Relaxed structures: P-3m1 BaMg2As2(0001) on Pnma LaInO3(110)

7 cells of BaMg2As2(0001) on 2 of LaInO3(110), with [1-540] along [001]; the film is strained by −0.9% and −3.2% in the plane and +1.3% along its normal. The learned potential PET-MAD placed the film on the substrate, for up to three pairs of terminations. DFT then relaxed up to 6 Å on each side of the interface, with the rest of the substrate held and the rest of the film rigid, and the same atoms of each slab alone.

The interface (42 As, 21 Ba, 32 In, 32 La, 42 Mg and 96 O atoms), relaxed in r2SCAN+rVV10:
265
Lattice="-11.4469 0 0 -5.7234 -10.1474 0 0 0 56" pbc="T T F"
O -10.779 -4.383 6.887
O -5.055 -4.383 6.887
La -8.638 -4.682 7.309
La -2.914 -4.682 7.309
O -7.784 -2.558 7.382
O -2.06 -2.558 7.382
O -13.082 -6.841 7.494
O -7.358 -6.841 7.494
In -11.613 -3.071 8.165
In -5.889 -3.071 8.165
In -14.429 -8.021 8.371
In -8.706 -8.021 8.371
O -15.814 -9.433 8.689
O -10.09 -9.433 8.689
La -8.599 -1.243 9.147
La -2.875 -1.243 9.147
O -9.465 -6.211 9.185
O -3.742 -6.211 9.185
La -11.731 -6.59 9.501
La -6.007 -6.59 9.501
O -12.657 -4.461 9.451
O -6.934 -4.461 9.451
O -9.784 -3.285 9.464
O -4.06 -3.285 9.464
O -11.982 -1.488 9.567
O -6.258 -1.488 9.567
O -13.136 -8.79 9.875
O -7.412 -8.79 9.875
In -11.355 -9.817 10.503
In -5.632 -9.817 10.503
In -8.684 -4.781 10.628
In -2.96 -4.781 10.628
O -9.67 -0.756 11.268
O -3.946 -0.756 11.268
O -10.768 -7.99 11.47
O -5.044 -7.99 11.47
La -11.37 -2.889 11.516
La -5.646 -2.889 11.516
O -13.222 -6.263 11.716
O -7.499 -6.263 11.716
O -10.348 -5.027 11.911
O -4.625 -5.027 11.911
O -7.955 -3.255 11.987
O -2.232 -3.255 11.987
La -14.196 -8.42 12.054
La -8.473 -8.42 12.054
O -6.82 -0.352 12.279
O -1.097 -0.352 12.279
In -11.447 -6.527 12.972
In -5.723 -6.527 12.972
In -8.585 -1.453 12.972
In -2.862 -1.453 12.972
O -10.326 -2.546 13.637
O -4.603 -2.546 13.637
La -8.675 -4.673 13.918
La -2.951 -4.673 13.918
O -14.963 -9.775 13.957
O -9.239 -9.775 13.957
O -12.567 -7.978 14.133
O -6.844 -7.978 14.133
O -9.706 -6.815 14.218
O -3.982 -6.815 14.218
La -11.536 -10.119 14.434
La -5.813 -10.119 14.434
O -12.101 -5.018 14.395
O -6.378 -5.018 14.395
O -7.465 -2.099 14.714
O -1.741 -2.099 14.714
In -14.309 -8.266 15.38
In -8.585 -8.266 15.38
In -11.447 -3.192 15.38
In -5.723 -3.192 15.38
O -9.706 -4.285 16.045
O -3.982 -4.285 16.045
La -11.357 -6.412 16.326
La -5.634 -6.412 16.326
O -10.793 -1.366 16.364
O -5.069 -1.366 16.364
O -13.188 -9.716 16.541
O -7.465 -9.716 16.541
O -16.05 -8.554 16.626
O -10.326 -8.554 16.626
O -13.654 -6.757 16.803
O -7.931 -6.757 16.803
La -8.496 -1.711 16.842
La -2.772 -1.711 16.842
O -12.567 -3.838 17.122
O -6.844 -3.838 17.122
In -11.447 -10.005 17.788
In -5.723 -10.005 17.788
In -8.585 -4.931 17.788
In -2.862 -4.931 17.788
O -10.326 -6.023 18.453
O -4.603 -6.023 18.453
La -14.398 -8.151 18.734
La -8.675 -8.151 18.734
O -9.239 -3.105 18.773
O -3.516 -3.105 18.773
O -6.844 -1.308 18.95
O -1.121 -1.308 18.95
O -9.706 -0.145 19.034
O -3.982 -0.145 19.034
O -12.101 -8.495 19.211
O -6.378 -8.495 19.211
La -11.536 -3.45 19.25
La -5.813 -3.45 19.25
O -13.188 -5.577 19.53
O -7.465 -5.577 19.53
In -11.447 -6.67 20.196
In -5.723 -6.67 20.196
In -8.585 -1.596 20.196
In -2.862 -1.596 20.196
O -9.77 -7.796 20.907
O -15.531 -7.865 21.08
La -11.362 -9.854 21.152
La -5.674 -9.923 21.18
O -10.819 -4.862 21.156
O -5.02 -4.949 21.244
O -7.384 -3.095 21.175
O -10.483 -1.889 21.164
O -1.778 -3.027 21.406
O -4.649 -1.855 21.356
La -8.513 -5.151 21.598
O -2.292 -0.047 21.608
O -6.989 -7.295 21.762
O -7.872 -0.232 21.825
La -14.13 -5.18 21.893
O -12.542 -7.472 22.008
In -5.774 -3.308 22.505
In -11.345 -3.242 22.524
In -14.272 -8.595 22.686
In -8.579 -8.386 22.662
O -10.383 -9.311 23.441
La -3.093 -1.54 23.391
O -15.911 -9.668 23.568
O -9.13 -6.514 23.59
O -12.319 -4.843 23.637
O -3.939 -3.745 23.557
O -9.497 -3.491 23.566
La -5.7 -6.981 23.66
O -6.795 -4.85 23.655
O -14.617 -6.87 23.881
La -11.349 -6.916 24.022
O -12.318 -1.855 23.966
O -6.053 -1.786 24.057
O -7.119 -8.838 24.164
La -8.476 -1.473 24.301
In -8.537 -4.835 24.927
In -0.194 -0.12 25.114
In -5.438 -0.009 25.246
O -13.176 -9.494 25.273
La -11.958 -3.628 25.617
La -5.081 -3.628 25.59
O -3.821 -1.333 25.641
O -10.386 -5.4 25.792
In -14.689 -6.55 25.924
O -5.356 -6.2 25.863
O -10.361 -1.685 25.867
O -7.511 -3.307 25.954
O -2.698 -4.532 26.125
Mg -13.345 -9.269 27.293
Mg -3.375 -0.64 27.405
Mg -6.013 -7.159 27.455
Mg -10.133 -6.04 27.602
As -10.796 -8.674 27.728
Mg -10.569 -1.591 27.79
As -6.658 -9.814 27.851
Mg -7.303 -3.181 27.869
Mg -2.688 -4.501 28.068
As -14.808 -7.164 28.427
As -7.747 -5.63 28.663
As -11.658 -4.04 28.731
As -4.499 -2.751 28.679
As -8.368 -1.11 28.872
Ba -8.42 -8.09 30.459
Ba -15.801 -9.387 30.649
Ba -5.899 -0.666 30.618
Ba -12.442 -6.544 30.673
Ba -5.228 -5.093 30.694
Ba -1.89 -2.144 30.668
Ba -9.236 -3.624 30.769
As -13.312 -8.936 32.798
As -5.953 -7.487 32.798
As -10.041 -6.037 32.798
As -2.683 -4.587 32.798
As -6.771 -3.138 32.798
As -10.859 -1.688 32.798
As -3.5 -0.238 32.798
Mg -6.758 -9.895 33.606
Mg -10.846 -8.446 33.606
Mg -14.934 -6.996 33.606
Mg -7.575 -5.546 33.606
Mg -11.663 -4.097 33.606
Mg -4.305 -2.647 33.606
Mg -8.393 -1.198 33.606
Mg -13.321 -8.945 35.512
Mg -5.962 -7.495 35.512
Mg -10.05 -6.046 35.512
Mg -2.691 -4.596 35.512
Mg -6.78 -3.146 35.512
Mg -10.868 -1.697 35.512
Mg -3.509 -0.247 35.512
As -6.768 -9.903 36.32
As -10.856 -8.454 36.32
As -14.944 -7.004 36.32
As -7.585 -5.554 36.32
As -11.674 -4.105 36.32
As -4.315 -2.655 36.32
As -8.403 -1.205 36.32
Ba -15.763 -9.42 38.475
Ba -8.404 -7.97 38.475
Ba -12.493 -6.521 38.475
Ba -5.134 -5.071 38.475
Ba -9.222 -3.621 38.475
Ba -1.863 -2.172 38.475
Ba -5.951 -0.722 38.475
As -13.312 -8.936 40.628
As -5.953 -7.487 40.628
As -10.041 -6.037 40.628
As -2.683 -4.587 40.628
As -6.771 -3.138 40.628
As -10.859 -1.688 40.628
As -3.5 -0.238 40.628
Mg -6.758 -9.895 41.435
Mg -10.846 -8.446 41.435
Mg -14.934 -6.996 41.435
Mg -7.575 -5.546 41.435
Mg -11.663 -4.097 41.435
Mg -4.305 -2.647 41.435
Mg -8.393 -1.198 41.435
Mg -13.321 -8.945 43.341
Mg -5.962 -7.495 43.341
Mg -10.05 -6.046 43.341
Mg -2.691 -4.596 43.341
Mg -6.78 -3.146 43.341
Mg -10.868 -1.697 43.341
Mg -3.509 -0.247 43.341
As -6.768 -9.903 44.15
As -10.856 -8.454 44.15
As -14.944 -7.004 44.15
As -7.585 -5.554 44.15
As -11.674 -4.105 44.15
As -4.315 -2.655 44.15
As -8.403 -1.205 44.15
Ba -15.756 -9.412 46.29
Ba -8.397 -7.962 46.29
Ba -12.486 -6.513 46.29
Ba -5.127 -5.063 46.29
Ba -9.215 -3.613 46.29
Ba -1.856 -2.164 46.29
Ba -5.944 -0.714 46.29
As -13.298 -8.934 48.511
As -5.939 -7.484 48.511
As -10.027 -6.034 48.511
As -2.668 -4.585 48.511
As -6.757 -3.135 48.511
As -10.845 -1.685 48.511
As -3.486 -0.236 48.511
Mg -6.742 -9.889 49.13
Mg -10.83 -8.44 49.13
Mg -14.918 -6.99 49.13
Mg -7.56 -5.541 49.13
Mg -11.648 -4.091 49.13
Mg -4.289 -2.641 49.13
Mg -8.377 -1.192 49.13

The strained slab of P-3m1 BaMg2As2(0001) alone (42 As, 21 Ba and 42 Mg atoms), relaxed in r2SCAN+rVV10:
105
Lattice="-11.4469 0 0 -5.7234 -10.1474 0 0 0 34.56" pbc="T T F"
Mg -13.349 -8.941 6.623
Mg -5.991 -7.492 6.625
Mg -10.079 -6.043 6.624
Mg -2.721 -4.593 6.625
Mg -6.809 -3.143 6.625
Mg -10.898 -1.695 6.624
Mg -3.538 -0.243 6.624
As -6.794 -9.902 7.249
As -10.882 -8.453 7.246
As -14.971 -7.003 7.248
As -7.612 -5.553 7.249
As -11.701 -4.104 7.247
As -4.341 -2.654 7.247
As -8.43 -1.204 7.248
Ba -15.783 -9.416 9.462
Ba -8.424 -7.964 9.469
Ba -12.515 -6.515 9.464
Ba -5.156 -5.065 9.469
Ba -9.245 -3.619 9.465
Ba -1.883 -2.164 9.469
Ba -5.973 -0.716 9.466
As -13.321 -8.926 11.605
As -5.962 -7.476 11.605
As -10.05 -6.027 11.605
As -2.692 -4.577 11.605
As -6.78 -3.128 11.605
As -10.868 -1.678 11.605
As -3.509 -0.228 11.605
Mg -6.766 -9.885 12.412
Mg -10.854 -8.436 12.412
Mg -14.943 -6.986 12.412
Mg -7.584 -5.537 12.412
Mg -11.672 -4.087 12.412
Mg -4.313 -2.637 12.412
Mg -8.402 -1.188 12.412
Mg -13.329 -8.935 14.318
Mg -5.971 -7.485 14.318
Mg -10.059 -6.036 14.318
Mg -2.7 -4.586 14.318
Mg -6.788 -3.136 14.318
Mg -10.877 -1.687 14.318
Mg -3.518 -0.237 14.318
As -6.777 -9.893 15.127
As -10.865 -8.444 15.127
As -14.953 -6.994 15.127
As -7.594 -5.544 15.127
As -11.682 -4.095 15.127
As -4.324 -2.645 15.127
As -8.412 -1.195 15.127
Ba -15.772 -9.41 17.281
Ba -8.413 -7.96 17.281
Ba -12.501 -6.511 17.281
Ba -5.143 -5.061 17.281
Ba -9.231 -3.611 17.281
Ba -1.872 -2.162 17.281
Ba -5.96 -0.712 17.281
As -13.321 -8.926 19.434
As -5.962 -7.476 19.434
As -10.05 -6.027 19.434
As -2.692 -4.577 19.434
As -6.78 -3.128 19.434
As -10.868 -1.678 19.434
As -3.509 -0.228 19.434
Mg -6.766 -9.885 20.242
Mg -10.854 -8.436 20.242
Mg -14.943 -6.986 20.242
Mg -7.584 -5.537 20.242
Mg -11.672 -4.087 20.242
Mg -4.313 -2.637 20.242
Mg -8.402 -1.188 20.242
Mg -13.329 -8.935 22.148
Mg -5.971 -7.485 22.148
Mg -10.059 -6.036 22.148
Mg -2.7 -4.586 22.148
Mg -6.788 -3.136 22.148
Mg -10.877 -1.687 22.148
Mg -3.518 -0.237 22.148
As -6.777 -9.893 22.957
As -10.865 -8.444 22.957
As -14.953 -6.994 22.957
As -7.594 -5.544 22.957
As -11.682 -4.095 22.957
As -4.324 -2.645 22.957
As -8.412 -1.195 22.957
Ba -15.765 -9.402 25.097
Ba -8.406 -7.952 25.097
Ba -12.494 -6.503 25.097
Ba -5.136 -5.053 25.097
Ba -9.224 -3.603 25.097
Ba -1.865 -2.154 25.097
Ba -5.953 -0.704 25.097
As -13.307 -8.924 27.318
As -5.948 -7.474 27.318
As -10.036 -6.024 27.318
As -2.677 -4.575 27.318
As -6.765 -3.125 27.318
As -10.854 -1.675 27.318
As -3.495 -0.226 27.318
Mg -6.751 -9.88 27.937
Mg -10.839 -8.43 27.937
Mg -14.927 -6.98 27.937
Mg -7.568 -5.531 27.937
Mg -11.656 -4.081 27.937
Mg -4.298 -2.631 27.937
Mg -8.386 -1.182 27.937

The interface (42 As, 21 Ba, 32 In, 32 La, 42 Mg and 96 O atoms), relaxed in r2SCAN+rVV10:
265
Lattice="-11.4469 0 0 -5.7234 -10.1474 0 0 0 56" pbc="T T F"
La -11.561 -9.649 6.902
La -5.838 -9.649 6.902
O -10.709 -1.634 7.073
O -4.986 -1.634 7.073
O -13.796 -9.898 7.176
O -8.072 -9.898 7.176
O -12.281 -7.494 7.508
O -6.557 -7.494 7.508
In -14.176 -8.082 8.234
In -8.452 -8.082 8.234
In -11.44 -3.038 8.276
In -5.716 -3.038 8.276
O -16.047 -9.202 8.813
O -10.323 -9.202 8.813
La -8.796 -1.114 9.038
La -3.073 -1.114 9.038
O -14.953 -6.39 9.119
O -9.23 -6.39 9.119
O -12.418 -4.466 9.322
O -6.695 -4.466 9.322
O -9.734 -3.263 9.489
O -4.011 -3.263 9.489
La -11.497 -6.7 9.56
La -5.774 -6.7 9.56
O -12.216 -1.504 9.565
O -6.492 -1.504 9.565
O -13.228 -8.858 9.969
O -7.505 -8.858 9.969
In -8.568 -4.789 10.409
In -2.845 -4.789 10.409
In -11.477 -9.883 10.607
In -5.753 -9.883 10.607
O -9.726 -0.788 11.207
O -4.003 -0.788 11.207
O -10.814 -8.058 11.538
O -5.091 -8.058 11.538
La -11.367 -2.978 11.514
La -5.644 -2.978 11.514
O -13.167 -6.212 11.646
O -7.443 -6.212 11.646
O -10.281 -5.107 11.769
O -4.558 -5.107 11.769
O -7.95 -3.296 11.937
O -2.227 -3.296 11.937
La -14.236 -8.34 12.029
La -8.513 -8.34 12.029
O -6.843 -0.382 12.319
O -1.119 -0.382 12.319
In -11.447 -6.527 12.928
In -5.723 -6.527 12.928
In -8.585 -1.453 12.928
In -2.862 -1.453 12.928
O -10.326 -2.546 13.593
O -4.603 -2.546 13.593
O -14.963 -9.775 13.912
O -9.239 -9.775 13.912
La -8.675 -4.673 13.874
La -2.951 -4.673 13.874
O -12.567 -7.978 14.089
O -6.844 -7.978 14.089
O -9.706 -6.815 14.174
O -3.982 -6.815 14.174
La -11.536 -10.119 14.389
La -5.813 -10.119 14.389
O -12.101 -5.018 14.351
O -6.378 -5.018 14.351
O -7.465 -2.099 14.67
O -1.741 -2.099 14.67
In -14.309 -8.266 15.335
In -8.585 -8.266 15.335
In -11.447 -3.192 15.335
In -5.723 -3.192 15.335
O -9.706 -4.285 16.001
O -3.982 -4.285 16.001
La -11.357 -6.412 16.282
La -5.634 -6.412 16.282
O -10.793 -1.366 16.32
O -5.069 -1.366 16.32
O -13.188 -9.716 16.497
O -7.465 -9.716 16.497
O -16.05 -8.554 16.582
O -10.326 -8.554 16.582
O -13.654 -6.757 16.759
O -7.931 -6.757 16.759
La -8.496 -1.711 16.797
La -2.772 -1.711 16.797
O -12.567 -3.838 17.078
O -6.844 -3.838 17.078
In -11.447 -10.005 17.744
In -5.723 -10.005 17.744
In -8.585 -4.931 17.744
In -2.862 -4.931 17.744
O -10.326 -6.023 18.409
O -4.603 -6.023 18.409
La -14.398 -8.151 18.69
La -8.675 -8.151 18.69
O -9.239 -3.105 18.728
O -3.516 -3.105 18.728
O -6.844 -1.308 18.905
O -1.121 -1.308 18.905
O -9.706 -0.145 18.99
O -3.982 -0.145 18.99
O -12.101 -8.495 19.167
O -6.378 -8.495 19.167
La -11.536 -3.45 19.206
La -5.813 -3.45 19.206
O -13.188 -5.577 19.486
O -7.465 -5.577 19.486
In -11.447 -6.67 20.152
In -5.723 -6.67 20.152
In -8.585 -1.596 20.152
In -2.862 -1.596 20.152
O -15.476 -7.782 20.848
O -9.757 -7.773 20.815
La -11.339 -9.945 21.084
La -5.638 -9.921 21.11
O -10.842 -4.863 21.2
O -5.063 -4.876 21.165
O -13.13 -3.024 21.332
O -7.404 -2.978 21.34
O -10.318 -1.886 21.422
O -4.593 -1.925 21.367
O -7.934 -0.063 21.509
O -2.215 -0.054 21.481
La -8.495 -5.12 21.628
La -14.195 -5.123 21.65
O -6.902 -7.321 21.825
O -12.633 -7.254 21.865
In -14.268 -8.415 22.453
In -8.625 -8.394 22.506
In -11.41 -3.382 22.694
In -5.655 -3.353 22.674
O -10.285 -9.523 23.183
O -15.93 -9.454 23.339
La -2.932 -1.474 23.398
La -8.48 -1.489 23.455
O -9.207 -6.54 23.602
O -6.877 -4.81 23.575
O -3.744 -3.73 23.569
O -9.516 -3.637 23.655
O -12.608 -4.869 23.797
La -5.96 -6.978 23.905
O -14.978 -6.733 23.864
La -11.513 -6.971 23.95
O -12.13 -1.864 23.962
O -6.24 -1.729 23.958
O -7.345 -9.131 24.087
O -12.983 -9.114 24.17
In -11.335 -0.303 24.914
In -2.874 -4.992 25.042
In -8.478 -4.866 24.996
In -5.512 -0.072 25.049
La -14.662 -8.499 25.644
O -3.521 -0.808 25.562
O -9.248 -0.739 25.629
O -10.548 -8.207 25.75
O -7.354 -6.472 25.787
O -5.617 -8.742 26.084
La -8.342 -8.646 26.129
O -13.08 -6.838 26.178
Mg -3.562 -1.86 27.184
Mg -11.623 -7.814 27.262
Mg -8.194 -1.132 27.251
Mg -6.649 -5.661 27.392
As -4.205 -4.501 27.352
As -8.46 -3.684 27.588
Mg -11.057 -3.68 27.689
Mg -13.908 -6.304 27.904
Mg -5.679 -9.237 27.97
As -5.664 -0.34 28.081
As -1.035 -1.547 28.259
As -14.713 -8.893 28.73
As -7.416 -7.57 28.957
As -11.655 -5.879 28.974
Ba -5.951 -2.619 30.411
Ba -8.454 -9.905 30.55
Ba -9.065 -5.523 30.597
Ba -12.344 -8.425 30.726
Ba -4.97 -6.97 30.741
Ba -13.251 -3.918 30.684
Ba -10.019 -1.116 30.674
As -5.856 -9.358 32.78
As -9.944 -7.908 32.78
As -14.033 -6.459 32.78
As -6.674 -5.009 32.78
As -10.762 -3.559 32.78
As -3.403 -2.11 32.78
As -7.491 -0.66 32.78
Mg -14.837 -8.868 33.587
Mg -7.478 -7.418 33.587
Mg -11.566 -5.968 33.587
Mg -4.207 -4.519 33.587
Mg -8.296 -3.069 33.587
Mg -0.937 -1.619 33.587
Mg -5.025 -0.17 33.587
Mg -5.865 -9.367 35.493
Mg -9.953 -7.917 35.493
Mg -14.041 -6.467 35.493
Mg -6.682 -5.018 35.493
Mg -10.771 -3.568 35.493
Mg -3.412 -2.119 35.493
Mg -7.5 -0.669 35.493
As -14.847 -8.875 36.302
As -7.488 -7.426 36.302
As -11.577 -5.976 36.302
As -4.218 -4.527 36.302
As -8.306 -3.077 36.302
As -0.947 -1.627 36.302
As -5.035 -0.178 36.302
Ba -8.307 -9.842 38.456
Ba -12.395 -8.392 38.456
Ba -5.037 -6.942 38.456
Ba -9.125 -5.493 38.456
Ba -13.213 -4.043 38.456
Ba -5.854 -2.593 38.456
Ba -9.943 -1.144 38.456
As -5.856 -9.358 40.609
As -9.944 -7.908 40.609
As -14.033 -6.459 40.609
As -6.674 -5.009 40.609
As -10.762 -3.559 40.609
As -3.403 -2.11 40.609
As -7.491 -0.66 40.609
Mg -14.837 -8.868 41.417
Mg -7.478 -7.418 41.417
Mg -11.566 -5.968 41.417
Mg -4.207 -4.519 41.417
Mg -8.296 -3.069 41.417
Mg -0.937 -1.619 41.417
Mg -5.025 -0.17 41.417
Mg -5.865 -9.367 43.323
Mg -9.953 -7.917 43.323
Mg -14.041 -6.467 43.323
Mg -6.682 -5.018 43.323
Mg -10.771 -3.568 43.323
Mg -3.412 -2.119 43.323
Mg -7.5 -0.669 43.323
As -14.847 -8.875 44.132
As -7.488 -7.426 44.132
As -11.577 -5.976 44.132
As -4.218 -4.527 44.132
As -8.306 -3.077 44.132
As -0.947 -1.627 44.132
As -5.035 -0.178 44.132
Ba -8.3 -9.834 46.272
Ba -12.388 -8.384 46.272
Ba -5.03 -6.934 46.272
Ba -9.118 -5.485 46.272
Ba -13.206 -4.035 46.272
Ba -5.847 -2.586 46.272
Ba -9.935 -1.136 46.272
As -5.842 -9.355 48.493
As -9.93 -7.906 48.493
As -14.018 -6.456 48.493
As -6.66 -5.006 48.493
As -10.748 -3.557 48.493
As -3.389 -2.107 48.493
As -7.477 -0.658 48.493
Mg -14.821 -8.862 49.112
Mg -7.462 -7.412 49.112
Mg -11.551 -5.962 49.112
Mg -4.192 -4.513 49.112
Mg -8.28 -3.063 49.112
Mg -0.921 -1.614 49.112
Mg -5.01 -0.164 49.112
